Relaxed structures from a DFT study of EtOH adsorbed on W(110), with half a layer of O in threefold hollows (2×1)

They can include metastable forms and reference structures, such as a clean host or a free molecule. Learned potentials proposed many of the starting structures, and made any amorphous part.

A slab (C2H6O9W64), relaxed in r2SCAN+rVV10 with the first 32 atoms held:
81
Lattice="10.9511 0 0 -3.6504 10.3248 0 0 0 29" pbc="T T F"
W 0.913 1.291 5
W 3.65 1.291 5
W 6.388 1.291 5
W 9.126 1.291 5
W 0 3.872 5
W 2.738 3.872 5
W 5.476 3.872 5
W 8.213 3.872 5
W -0.913 6.453 5
W 1.825 6.453 5
W 4.563 6.453 5
W 7.301 6.453 5
W -1.825 9.034 5
W 0.913 9.034 5
W 3.65 9.034 5
W 6.388 9.034 5
W 0 0 7.235
W 2.738 0 7.235
W 5.476 0 7.235
W 8.213 0 7.235
W -0.913 2.581 7.235
W 1.825 2.581 7.235
W 4.563 2.581 7.235
W 7.301 2.581 7.235
W -1.825 5.162 7.235
W 0.913 5.162 7.235
W 3.65 5.162 7.235
W 6.388 5.162 7.235
W -2.738 7.744 7.235
W 0 7.744 7.235
W 2.738 7.744 7.235
W 5.476 7.744 7.235
W 9.112 1.313 9.45
W 0.904 1.3 9.497
W 3.634 1.3 9.457
W 6.38 1.302 9.496
W -0.01 3.882 9.494
W 2.719 3.878 9.457
W 5.462 3.882 9.5
W 8.191 3.887 9.462
W -0.923 6.461 9.495
W 1.814 6.47 9.475
W 4.543 6.473 9.507
W 7.279 6.463 9.458
W -1.833 9.043 9.493
W 0.911 9.037 9.471
W 3.642 9.045 9.509
W 6.371 9.049 9.456
W 5.385 0.078 11.65
W 3.544 5.222 11.65
W 10.863 0.088 11.653
W 1.842 2.549 11.714
W 7.31 2.563 11.715
W 4.464 2.658 11.667
W 9.937 2.669 11.657
W 0.913 5.122 11.699
W 6.39 5.141 11.719
W 9.014 5.241 11.665
W -0.014 7.705 11.695
W 5.486 7.723 11.705
W 8.095 7.83 11.655
W -0.891 10.294 11.712
W 4.588 10.318 11.693
W 2.604 7.773 11.804
O 1.34 0.9 12.858
O 6.818 0.905 12.852
O 0.422 3.478 12.858
O 5.888 3.487 12.864
O -0.494 6.058 12.861
O 4.97 6.068 12.866
O -1.399 8.636 12.855
O 4.198 8.74 12.892
O 2.435 7.525 13.996
H 3.175 8.051 14.344
H 1.343 5.877 14.506
H -0.081 7.881 14.931
C 1.748 6.751 15.016
H 2.507 6.415 15.725
C 0.662 7.568 15.666
H 1.072 8.454 16.154
H 0.156 6.964 16.422

A slab (C2H6O9W64), relaxed in r2SCAN+rVV10 with the first 32 atoms held:
81
Lattice="10.9511 0 0 -3.6504 10.3248 0 0 0 29" pbc="T T F"
W 0.913 1.291 5
W 3.65 1.291 5
W 6.388 1.291 5
W 9.126 1.291 5
W 0 3.872 5
W 2.738 3.872 5
W 5.476 3.872 5
W 8.213 3.872 5
W -0.913 6.453 5
W 1.825 6.453 5
W 4.563 6.453 5
W 7.301 6.453 5
W -1.825 9.034 5
W 0.913 9.034 5
W 3.65 9.034 5
W 6.388 9.034 5
W 0 0 7.235
W 2.738 0 7.235
W 5.476 0 7.235
W 8.213 0 7.235
W -0.913 2.581 7.235
W 1.825 2.581 7.235
W 4.563 2.581 7.235
W 7.301 2.581 7.235
W -1.825 5.162 7.235
W 0.913 5.162 7.235
W 3.65 5.162 7.235
W 6.388 5.162 7.235
W -2.738 7.744 7.235
W 0 7.744 7.235
W 2.738 7.744 7.235
W 5.476 7.744 7.235
W 0.902 1.303 9.499
W 3.63 1.301 9.461
W 6.378 1.296 9.493
W 9.11 1.302 9.458
W -0.018 3.891 9.509
W 2.721 3.884 9.461
W 5.465 3.876 9.499
W 8.195 3.886 9.466
W -0.919 6.465 9.505
W 1.808 6.464 9.462
W 4.562 6.457 9.501
W 7.287 6.459 9.467
W -1.831 9.048 9.489
W 0.897 9.05 9.459
W 3.64 9.042 9.498
W 6.368 9.047 9.452
W 8.12 7.861 11.623
W 5.375 0.083 11.661
W 10.853 0.087 11.666
W 7.302 2.538 11.695
W 1.836 2.558 11.717
W 4.463 2.664 11.659
W 9.935 2.662 11.67
W 0.927 5.14 11.72
W 6.406 5.154 11.742
W 9.032 5.217 11.71
W 3.555 5.252 11.664
W 0.013 7.713 11.715
W 5.492 7.722 11.713
W 2.644 7.822 11.663
W -0.9 10.303 11.715
W 4.582 10.294 11.713
O 1.335 0.907 12.864
O 6.816 0.894 12.856
O 0.424 3.484 12.87
O 5.905 3.451 12.874
O -0.456 6.079 12.89
O 4.986 6.078 12.878
O -1.394 8.645 12.858
O 4.077 8.647 12.862
O 7.812 5.216 13.727
H 7.742 4.322 14.103
H 7.623 7.163 14.306
C 7.818 6.213 14.81
H -2.122 6.233 15.217
H 5.771 5.858 15.344
C 6.752 5.88 15.817
H 6.943 4.916 16.295
H 6.747 6.642 16.599

A slab (C2H6O9W64), relaxed in r2SCAN+rVV10 with the first 32 atoms held:
81
Lattice="10.9511 0 0 -3.6504 10.3248 0 0 0 29" pbc="T T F"
W 0.913 1.291 5
W 3.65 1.291 5
W 6.388 1.291 5
W 9.126 1.291 5
W 0 3.872 5
W 2.738 3.872 5
W 5.476 3.872 5
W 8.213 3.872 5
W -0.913 6.453 5
W 1.825 6.453 5
W 4.563 6.453 5
W 7.301 6.453 5
W -1.825 9.034 5
W 0.913 9.034 5
W 3.65 9.034 5
W 6.388 9.034 5
W 0 0 7.235
W 2.738 0 7.235
W 5.476 0 7.235
W 8.213 0 7.235
W -0.913 2.581 7.235
W 1.825 2.581 7.235
W 4.563 2.581 7.235
W 7.301 2.581 7.235
W -1.825 5.162 7.235
W 0.913 5.162 7.235
W 3.65 5.162 7.235
W 6.388 5.162 7.235
W -2.738 7.744 7.235
W 0 7.744 7.235
W 2.738 7.744 7.235
W 5.476 7.744 7.235
W 0.902 1.301 9.495
W 3.632 1.297 9.457
W 6.375 1.3 9.5
W 9.104 1.305 9.461
W -0.01 3.88 9.495
W 2.726 3.889 9.475
W 5.455 3.892 9.507
W 8.192 3.882 9.457
W -0.92 6.462 9.492
W 1.823 6.457 9.472
W 4.554 6.464 9.509
W 7.283 6.467 9.455
W -1.834 9.043 9.497
W 0.896 9.043 9.457
W 3.642 9.046 9.497
W 6.374 9.057 9.451
W 4.454 2.645 11.649
W 2.647 7.825 11.65
W 5.377 0.077 11.667
W 10.849 0.087 11.658
W 1.824 2.542 11.698
W 7.304 2.559 11.718
W 9.925 2.658 11.663
W 0.899 5.125 11.696
W 6.4 5.141 11.703
W 9.009 5.248 11.655
W 0.021 7.713 11.712
W 5.5 7.736 11.694
W 8.126 7.831 11.653
W -0.895 10.293 11.713
W 4.573 10.306 11.716
W 3.516 5.192 11.805
O 1.339 0.898 12.858
O 6.8 0.905 12.865
O 0.417 3.475 12.86
O 5.889 3.49 12.865
O -0.486 6.056 12.854
O 5.111 6.153 12.892
O -1.399 8.644 12.857
O 4.081 8.648 12.853
O 3.302 5.014 14.021
H 4.12 5.445 14.325
H 3.717 2.32 14.501
H 1.754 3.846 14.639
C 2.717 4.157 15.039
C 3.604 2.982 15.364
H 4.598 3.302 15.681
H 2.541 4.789 15.913
H 3.151 2.402 16.171

A slab (C2H6O9W64), relaxed in r2SCAN+rVV10 with the first 32 atoms held:
81
Lattice="10.9511 0 0 -3.6504 10.3248 0 0 0 29" pbc="T T F"
W 0.913 1.291 5
W 3.65 1.291 5
W 6.388 1.291 5
W 9.126 1.291 5
W 0 3.872 5
W 2.738 3.872 5
W 5.476 3.872 5
W 8.213 3.872 5
W -0.913 6.453 5
W 1.825 6.453 5
W 4.563 6.453 5
W 7.301 6.453 5
W -1.825 9.034 5
W 0.913 9.034 5
W 3.65 9.034 5
W 6.388 9.034 5
W 0 0 7.235
W 2.738 0 7.235
W 5.476 0 7.235
W 8.213 0 7.235
W -0.913 2.581 7.235
W 1.825 2.581 7.235
W 4.563 2.581 7.235
W 7.301 2.581 7.235
W -1.825 5.162 7.235
W 0.913 5.162 7.235
W 3.65 5.162 7.235
W 6.388 5.162 7.235
W -2.738 7.744 7.235
W 0 7.744 7.235
W 2.738 7.744 7.235
W 5.476 7.744 7.235
W 6.374 9.057 9.45
W 0.902 1.301 9.494
W 3.631 1.297 9.457
W 6.375 1.301 9.5
W 9.104 1.306 9.462
W -0.01 3.88 9.496
W 2.726 3.889 9.475
W 5.455 3.892 9.507
W 8.192 3.882 9.458
W -0.92 6.462 9.493
W 1.823 6.456 9.471
W 4.555 6.464 9.508
W 7.283 6.467 9.456
W -1.834 9.043 9.497
W 0.896 9.043 9.457
W 3.643 9.046 9.496
W 4.457 2.641 11.649
W 2.647 7.822 11.65
W 5.377 0.076 11.667
W 10.849 0.087 11.657
W 1.826 2.541 11.699
W 7.303 2.56 11.719
W 9.927 2.66 11.665
W 0.899 5.124 11.695
W 6.399 5.141 11.706
W 9.008 5.248 11.655
W 0.022 7.713 11.712
W 5.501 7.737 11.692
W 8.126 7.831 11.653
W -0.896 10.293 11.714
W 4.573 10.307 11.715
W 3.517 5.192 11.802
O 1.335 0.897 12.858
O 6.801 0.906 12.864
O 0.419 3.476 12.861
O 5.881 3.487 12.867
O -0.486 6.055 12.855
O 5.11 6.159 12.891
O -1.398 8.644 12.858
O 4.081 8.649 12.851
O 3.338 4.951 13.996
H 4.097 5.454 14.336
H 2.319 3.244 14.469
C 2.704 4.114 15.001
H 0.842 5.189 14.989
H 3.489 3.78 15.682
C 1.603 4.867 15.702
H 1.993 5.743 16.223
H 1.125 4.214 16.435

A slab (C2H6O9W64), relaxed in rev-vdW-DF2 with the first 32 atoms held:
81
Lattice="10.9873 0 0 -3.6624 10.3589 0 0 0 29.0957" pbc="T T F"
W 0.916 1.295 5.017
W 3.662 1.295 5.017
W 6.409 1.295 5.017
W 9.156 1.295 5.017
W 0 3.885 5.017
W 2.747 3.885 5.017
W 5.494 3.885 5.017
W 8.24 3.885 5.017
W -0.916 6.474 5.017
W 1.831 6.474 5.017
W 4.578 6.474 5.017
W 7.325 6.474 5.017
W -1.831 9.064 5.017
W 0.916 9.064 5.017
W 3.662 9.064 5.017
W 6.409 9.064 5.017
W 0 0 7.259
W 2.747 0 7.259
W 5.494 0 7.259
W 8.24 0 7.259
W -0.916 2.59 7.259
W 1.831 2.59 7.259
W 4.578 2.59 7.259
W 7.325 2.59 7.259
W -1.831 5.179 7.259
W 0.916 5.179 7.259
W 3.662 5.179 7.259
W 6.409 5.179 7.259
W -2.747 7.77 7.259
W 0 7.77 7.259
W 2.747 7.77 7.259
W 5.494 7.77 7.259
W 0.904 1.307 9.528
W 3.641 1.308 9.489
W 6.398 1.3 9.522
W 9.139 1.307 9.487
W -0.02 3.904 9.539
W 2.728 3.898 9.489
W 5.484 3.89 9.529
W 8.221 3.9 9.494
W -0.922 6.487 9.533
W 1.813 6.486 9.49
W 4.577 6.478 9.531
W 7.31 6.482 9.496
W -1.838 9.079 9.517
W 0.899 9.081 9.487
W 3.652 9.071 9.528
W 6.388 9.078 9.481
W 5.388 0.089 11.698
W 10.884 0.094 11.704
W 1.835 2.571 11.749
W 7.32 2.551 11.727
W 4.471 2.676 11.696
W 9.963 2.676 11.708
W 9.059 5.243 11.741
W 3.56 5.274 11.7
W 0.008 7.744 11.746
W 5.506 7.751 11.745
W 2.648 7.855 11.699
W 8.144 7.892 11.661
W -0.909 10.341 11.746
W 4.591 10.333 11.745
W 0.926 5.16 11.751
W 6.418 5.172 11.774
O 1.342 0.913 12.909
O 6.841 0.902 12.902
O 0.428 3.499 12.915
O 5.919 3.468 12.915
O -0.453 6.104 12.93
O 4.999 6.101 12.921
O -1.395 8.678 12.903
O 4.093 8.679 12.906
O 7.85 5.221 13.78
H 7.78 4.31 14.143
H 7.72 7.176 14.383
C 7.869 6.206 14.883
H -2.106 6.185 15.312
H 5.789 5.923 15.383
C 6.771 5.903 15.873
H 6.917 4.92 16.348
H 6.785 6.662 16.668

A slab (C2H6O9W64), relaxed in vdW-DF2 with the first 32 atoms held:
81
Lattice="11.2424 0 0 -3.7475 10.5994 0 0 0 29.7714" pbc="T T F"
W 0.937 1.325 5.133
W 3.747 1.325 5.133
W 6.558 1.325 5.133
W 9.369 1.325 5.133
W 0 3.975 5.133
W 2.811 3.975 5.133
W 5.622 3.975 5.133
W 8.431 3.975 5.133
W -0.937 6.625 5.133
W 1.873 6.625 5.133
W 4.684 6.625 5.133
W 7.495 6.625 5.133
W -1.874 9.274 5.133
W 0.937 9.274 5.133
W 3.747 9.274 5.133
W 6.558 9.274 5.133
W 0 0 7.428
W 2.811 0 7.428
W 5.622 0 7.428
W 8.431 0 7.428
W -0.937 2.65 7.428
W 1.873 2.65 7.428
W 4.684 2.65 7.428
W 7.495 2.65 7.428
W -1.874 5.299 7.428
W 0.937 5.299 7.428
W 3.747 5.299 7.428
W 6.558 5.299 7.428
W -2.811 7.95 7.428
W 0 7.95 7.428
W 2.811 7.95 7.428
W 5.622 7.95 7.428
W 3.727 1.343 9.716
W 6.55 1.335 9.749
W 9.35 1.334 9.707
W 2.789 3.987 9.711
W 5.613 3.982 9.75
W 8.42 3.994 9.721
W 1.855 6.639 9.709
W 4.677 6.635 9.747
W 7.489 6.633 9.715
W -1.879 9.289 9.749
W 0.92 9.297 9.703
W 6.539 9.288 9.706
W 0.926 1.336 9.755
W -0.019 3.995 9.761
W -0.945 6.634 9.763
W 3.739 9.284 9.752
W 5.504 0.093 11.972
W 11.128 0.088 11.977
W 1.896 2.619 12.03
W 7.51 2.607 12.007
W 4.561 2.741 11.982
W 10.182 2.724 11.967
W 0.959 5.268 12.018
W 6.55 5.263 11.989
W 3.616 5.39 11.971
W 0.033 7.925 12.01
W 5.652 7.918 12.017
W 2.701 8.045 11.967
W 8.32 8.044 11.952
W -0.911 10.571 12.028
W 4.714 10.564 12.024
W 9.22 5.353 12.087
O 1.369 0.918 13.189
O 6.998 0.914 13.181
O 0.431 3.568 13.185
O 6.091 3.575 13.201
O 5.132 6.216 13.178
O -0.417 6.279 13.194
O -1.431 8.865 13.18
O 4.19 8.867 13.182
O 8.727 5.027 14.446
H 7.946 4.475 14.63
H 7.662 7.527 15.1
H -1.339 6.44 15.352
C 9.002 5.901 15.627
C 7.832 6.832 15.925
H 6.909 6.275 16.105
H 9.22 5.232 16.461
H 8.058 7.419 16.819
